Relaxed structures from a DFT study of the W adatom on bcc W(110)

They can include metastable forms and reference structures, such as a clean host or a free molecule. Learned potentials proposed many of the starting structures, and made any amorphous part.

The clean face (W5), relaxed in r2SCAN with the first 2 atoms held:
5
Lattice="2.7444 0 0 -0.9148 2.5875 0 0 0 24" pbc="T T F"
W 0 0 6.5
W 0.915 1.294 8.741
W 0 0 10.983
W 0.915 1.294 13.23
W 0 0 15.389

A slab (W75), relaxed in r2SCAN with the first 30 atoms held:
75
Lattice="0.9148 -10.3499 0 10.0629 2.5875 0 0 0 24" pbc="T T F"
W 2.744 -7.762 6.5
W 5.489 -7.762 6.5
W 8.233 -7.762 6.5
W 1.83 -5.175 6.5
W 4.574 -5.175 6.5
W 7.318 -5.175 6.5
W 10.063 -5.175 6.5
W 0.915 -2.587 6.5
W 3.659 -2.587 6.5
W 6.404 -2.587 6.5
W 9.148 -2.587 6.5
W 0 0 6.5
W 2.744 0 6.5
W 5.489 0 6.5
W 8.233 0 6.5
W 1.83 -9.056 8.741
W 4.574 -9.056 8.741
W 0.915 -6.469 8.741
W 3.659 -6.469 8.741
W 6.404 -6.469 8.741
W 9.148 -6.469 8.741
W 2.744 -3.881 8.741
W 5.489 -3.881 8.741
W 8.233 -3.881 8.741
W 1.83 -1.294 8.741
W 4.574 -1.294 8.741
W 7.319 -1.294 8.741
W 10.063 -1.294 8.741
W 6.404 1.294 8.741
W 9.148 1.294 8.741
W 2.744 -7.762 10.983
W 5.489 -7.762 10.983
W 8.233 -7.762 10.983
W 1.83 -5.175 10.983
W 4.574 -5.175 10.983
W 7.318 -5.175 10.983
W 10.063 -5.175 10.983
W 0.915 -2.587 10.983
W 3.659 -2.587 10.983
W 6.404 -2.587 10.983
W 9.148 -2.587 10.983
W 0 0 10.983
W 2.744 0 10.983
W 5.489 0 10.983
W 8.233 0 10.983
W 1.83 -9.056 13.228
W 4.574 -9.056 13.228
W 0.915 -6.469 13.228
W 3.659 -6.469 13.228
W 6.404 -6.469 13.228
W 9.148 -6.469 13.228
W 2.744 -3.881 13.228
W 5.489 -3.881 13.228
W 8.233 -3.881 13.228
W 1.83 -1.294 13.228
W 4.574 -1.294 13.228
W 7.319 -1.294 13.228
W 10.063 -1.294 13.228
W 6.404 1.294 13.228
W 9.148 1.294 13.228
W 2.744 -7.762 15.392
W 5.489 -7.762 15.392
W 8.233 -7.762 15.392
W 1.83 -5.175 15.392
W 4.574 -5.175 15.392
W 7.318 -5.175 15.392
W 10.063 -5.175 15.392
W 0.915 -2.587 15.392
W 3.659 -2.587 15.392
W 6.404 -2.587 15.392
W 9.148 -2.587 15.392
W 0 0 15.392
W 2.744 0 15.392
W 5.489 0 15.392
W 8.233 0 15.392

A slab (W76), relaxed in r2SCAN with the first 30 atoms held:
76
Lattice="0.9148 -10.3499 0 10.0629 2.5875 0 0 0 24" pbc="T T F"
W 2.744 -7.762 6.5
W 5.489 -7.762 6.5
W 8.233 -7.762 6.5
W 1.83 -5.175 6.5
W 4.574 -5.175 6.5
W 7.318 -5.175 6.5
W 10.063 -5.175 6.5
W 0.915 -2.587 6.5
W 3.659 -2.587 6.5
W 6.404 -2.587 6.5
W 9.148 -2.587 6.5
W 0 0 6.5
W 2.744 0 6.5
W 5.489 0 6.5
W 8.233 0 6.5
W 1.83 -9.056 8.741
W 4.574 -9.056 8.741
W 0.915 -6.469 8.741
W 3.659 -6.469 8.741
W 6.404 -6.469 8.741
W 9.148 -6.469 8.741
W 2.744 -3.881 8.741
W 5.489 -3.881 8.741
W 8.233 -3.881 8.741
W 1.83 -1.294 8.741
W 4.574 -1.294 8.741
W 7.319 -1.294 8.741
W 10.063 -1.294 8.741
W 6.404 1.294 8.741
W 9.148 1.294 8.741
W 2.746 -7.76 10.976
W 5.493 -7.766 10.982
W 8.229 -7.759 10.982
W 1.825 -5.173 10.982
W 4.574 -5.175 10.985
W 7.319 -5.174 10.984
W 10.061 -5.174 10.985
W 0.92 -2.59 10.982
W 3.66 -2.587 10.984
W 6.404 -2.587 10.984
W 9.148 -2.588 10.984
W 2.746 -0.001 10.985
W 5.489 -0.001 10.984
W 8.234 0 10.985
W 10.061 2.585 10.976
W 1.83 -9.056 13.202
W 4.574 -9.046 13.23
W 0.925 -6.465 13.23
W 6.415 -6.466 13.229
W 9.148 -6.479 13.23
W 3.682 -6.437 13.194
W 2.743 -3.869 13.229
W 5.495 -3.873 13.235
W 8.247 -3.891 13.244
W 1.82 -1.298 13.23
W 4.56 -1.284 13.244
W 7.312 -1.302 13.235
W 10.064 -1.306 13.229
W 6.392 1.291 13.229
W 9.125 1.261 13.194
W 5.506 -7.776 15.398
W 2.766 -7.733 15.398
W 8.216 -7.748 15.398
W 1.811 -5.164 15.398
W 4.572 -5.178 15.371
W 7.33 -5.169 15.405
W 0.934 -2.599 15.398
W 3.661 -2.575 15.405
W 6.404 -2.587 15.395
W 9.147 -2.6 15.405
W 5.478 -0.006 15.405
W 8.236 0.003 15.37
W 10.042 2.558 15.397
W 10.097 -5.199 15.516
W 2.71 0.024 15.516
W 1.829 -9.056 17.225

The clean face (W6), relaxed in r2SCAN with the first 3 atoms held:
6
Lattice="2.7444 0 0 -0.9148 2.5875 0 0 0 26" pbc="T T F"
W 0.915 1.294 6.5
W 0 0 8.741
W 0.915 1.294 10.982
W 0 0 13.219
W 0.915 1.294 15.469
W 0 0 17.627

A slab (W126), relaxed in r2SCAN with the first 63 atoms held:
126
Lattice="-0.9148 -12.9373 0 11.8925 5.1749 0 0 0 26" pbc="T T F"
W 0 -11.644 6.5
W 1.83 -9.056 6.5
W 4.574 -9.056 6.5
W 7.318 -9.056 6.5
W 0.915 -6.469 6.5
W 3.659 -6.469 6.5
W 6.404 -6.469 6.5
W 9.148 -6.469 6.5
W 0 -3.881 6.5
W 2.744 -3.881 6.5
W 5.489 -3.881 6.5
W 8.233 -3.881 6.5
W 10.978 -3.881 6.5
W 1.83 -1.294 6.5
W 4.574 -1.294 6.5
W 7.319 -1.294 6.5
W 10.063 -1.294 6.5
W 3.659 1.294 6.5
W 6.404 1.294 6.5
W 9.148 1.294 6.5
W 10.978 3.881 6.5
W 0.915 -10.35 8.741
W 3.659 -10.35 8.741
W 0 -7.762 8.741
W 2.744 -7.762 8.741
W 5.489 -7.762 8.741
W 8.233 -7.762 8.741
W 1.83 -5.175 8.741
W 4.574 -5.175 8.741
W 7.319 -5.175 8.741
W 10.063 -5.175 8.741
W 0.915 -2.587 8.741
W 3.659 -2.587 8.741
W 6.404 -2.587 8.741
W 9.148 -2.587 8.741
W 0 0 8.741
W 2.744 0 8.741
W 5.489 0 8.741
W 8.233 0 8.741
W 10.978 0 8.741
W 7.318 2.587 8.741
W 10.063 2.587 8.741
W 0 -11.644 10.982
W 1.83 -9.056 10.982
W 4.574 -9.056 10.982
W 7.318 -9.056 10.982
W 0.915 -6.469 10.982
W 3.659 -6.469 10.982
W 6.404 -6.469 10.982
W 9.148 -6.469 10.982
W 0 -3.881 10.982
W 2.744 -3.881 10.982
W 5.489 -3.881 10.982
W 8.233 -3.881 10.982
W 10.978 -3.881 10.982
W 1.83 -1.294 10.982
W 4.574 -1.294 10.982
W 7.319 -1.294 10.982
W 10.063 -1.294 10.982
W 3.659 1.294 10.982
W 6.404 1.294 10.982
W 9.148 1.294 10.982
W 10.978 3.881 10.982
W 0.915 -10.35 13.219
W 3.659 -10.35 13.219
W 0 -7.762 13.219
W 2.744 -7.762 13.219
W 5.489 -7.762 13.219
W 8.233 -7.762 13.219
W 1.83 -5.175 13.219
W 4.574 -5.175 13.219
W 7.319 -5.175 13.219
W 10.063 -5.175 13.219
W 0.915 -2.587 13.219
W 3.659 -2.587 13.219
W 6.404 -2.587 13.219
W 9.148 -2.587 13.219
W 0 0 13.219
W 2.744 0 13.219
W 5.489 0 13.219
W 8.233 0 13.219
W 10.978 0 13.219
W 7.318 2.587 13.219
W 10.063 2.587 13.219
W 0 -11.644 15.465
W 1.83 -9.056 15.465
W 4.574 -9.056 15.465
W 7.318 -9.056 15.465
W 0.915 -6.469 15.465
W 3.659 -6.469 15.465
W 6.404 -6.469 15.465
W 9.148 -6.469 15.465
W 0 -3.881 15.465
W 2.744 -3.881 15.465
W 5.489 -3.881 15.465
W 8.233 -3.881 15.465
W 10.978 -3.881 15.465
W 1.83 -1.294 15.465
W 4.574 -1.294 15.465
W 7.319 -1.294 15.465
W 10.063 -1.294 15.465
W 3.659 1.294 15.465
W 6.404 1.294 15.465
W 9.148 1.294 15.465
W 10.978 3.881 15.465
W 0.915 -10.35 17.625
W 3.659 -10.35 17.625
W 0 -7.762 17.625
W 2.744 -7.762 17.625
W 5.489 -7.762 17.625
W 8.233 -7.762 17.625
W 1.83 -5.175 17.625
W 4.574 -5.175 17.625
W 7.319 -5.175 17.625
W 10.063 -5.175 17.625
W 0.915 -2.587 17.625
W 3.659 -2.587 17.625
W 6.404 -2.587 17.625
W 9.148 -2.587 17.625
W 0 0 17.625
W 2.744 0 17.625
W 5.489 0 17.625
W 8.233 0 17.625
W 10.978 0 17.625
W 7.318 2.587 17.625
W 10.063 2.587 17.625

A slab (W127), relaxed in r2SCAN with the first 63 atoms held:
127
Lattice="-0.9148 -12.9373 0 11.8925 5.1749 0 0 0 26" pbc="T T F"
W 0 -11.644 6.5
W 1.83 -9.056 6.5
W 4.574 -9.056 6.5
W 7.318 -9.056 6.5
W 0.915 -6.469 6.5
W 3.659 -6.469 6.5
W 6.404 -6.469 6.5
W 9.148 -6.469 6.5
W 0 -3.881 6.5
W 2.744 -3.881 6.5
W 5.489 -3.881 6.5
W 8.233 -3.881 6.5
W 10.978 -3.881 6.5
W 1.83 -1.294 6.5
W 4.574 -1.294 6.5
W 7.319 -1.294 6.5
W 10.063 -1.294 6.5
W 3.659 1.294 6.5
W 6.404 1.294 6.5
W 9.148 1.294 6.5
W 10.978 3.881 6.5
W 0.915 -10.35 8.741
W 3.659 -10.35 8.741
W 0 -7.762 8.741
W 2.744 -7.762 8.741
W 5.489 -7.762 8.741
W 8.233 -7.762 8.741
W 1.83 -5.175 8.741
W 4.574 -5.175 8.741
W 7.319 -5.175 8.741
W 10.063 -5.175 8.741
W 0.915 -2.587 8.741
W 3.659 -2.587 8.741
W 6.404 -2.587 8.741
W 9.148 -2.587 8.741
W 0 0 8.741
W 2.744 0 8.741
W 5.489 0 8.741
W 8.233 0 8.741
W 10.978 0 8.741
W 7.318 2.587 8.741
W 10.063 2.587 8.741
W 0 -11.644 10.982
W 1.83 -9.056 10.982
W 4.574 -9.056 10.982
W 7.318 -9.056 10.982
W 0.915 -6.469 10.982
W 3.659 -6.469 10.982
W 6.404 -6.469 10.982
W 9.148 -6.469 10.982
W 0 -3.881 10.982
W 2.744 -3.881 10.982
W 5.489 -3.881 10.982
W 8.233 -3.881 10.982
W 10.978 -3.881 10.982
W 1.83 -1.294 10.982
W 4.574 -1.294 10.982
W 7.319 -1.294 10.982
W 10.063 -1.294 10.982
W 3.659 1.294 10.982
W 6.404 1.294 10.982
W 9.148 1.294 10.982
W 10.978 3.881 10.982
W 0.915 -10.35 13.224
W 3.659 -10.352 13.22
W 0.001 -7.761 13.212
W 2.748 -7.767 13.217
W 5.488 -7.763 13.218
W 8.235 -7.76 13.22
W 1.828 -5.177 13.22
W 4.574 -5.174 13.218
W 7.315 -5.17 13.217
W 10.062 -5.176 13.212
W 0.915 -2.587 13.218
W 3.659 -2.587 13.217
W 6.404 -2.585 13.22
W 9.148 -2.587 13.224
W 0.006 -0.002 13.217
W 2.746 0.001 13.22
W 5.489 0 13.224
W 8.231 -0.001 13.22
W 10.972 0.002 13.217
W 7.318 2.587 13.217
W 10.062 2.587 13.218
W 9.129 -6.496 15.428
W 0.934 -6.441 15.428
W 10.978 -3.881 15.445
W -0.009 -11.646 15.469
W 4.573 -9.059 15.466
W 7.311 -9.066 15.465
W 1.829 -9.047 15.469
W 3.665 -6.468 15.463
W 6.398 -6.469 15.463
W -0.001 -3.876 15.463
W 2.751 -3.871 15.465
W 5.49 -3.879 15.466
W 8.234 -3.89 15.469
W 1.832 -1.292 15.466
W 4.576 -1.291 15.47
W 7.33 -1.302 15.478
W 10.072 -1.291 15.469
W 3.647 1.302 15.478
W 6.402 1.291 15.47
W 9.146 1.292 15.466
W 10.979 3.876 15.463
W 3.65 -10.354 17.637
W 2.768 -7.777 17.629
W 5.493 -7.767 17.623
W 8.237 -7.757 17.594
W 0.021 -7.733 17.634
W 1.826 -5.181 17.594
W 4.57 -5.171 17.623
W 7.295 -5.16 17.629
W 10.042 -5.205 17.634
W 0.92 -2.59 17.623
W 3.664 -2.581 17.634
W 6.413 -2.583 17.637
W 0.022 -0.018 17.629
W 2.746 0.01 17.637
W 5.489 0 17.628
W 8.232 -0.01 17.637
W 10.956 0.017 17.629
W 7.314 2.58 17.634
W 10.057 2.59 17.623
W 0.882 -10.327 17.744
W 9.181 -2.611 17.745
W 10.977 -3.881 19.461
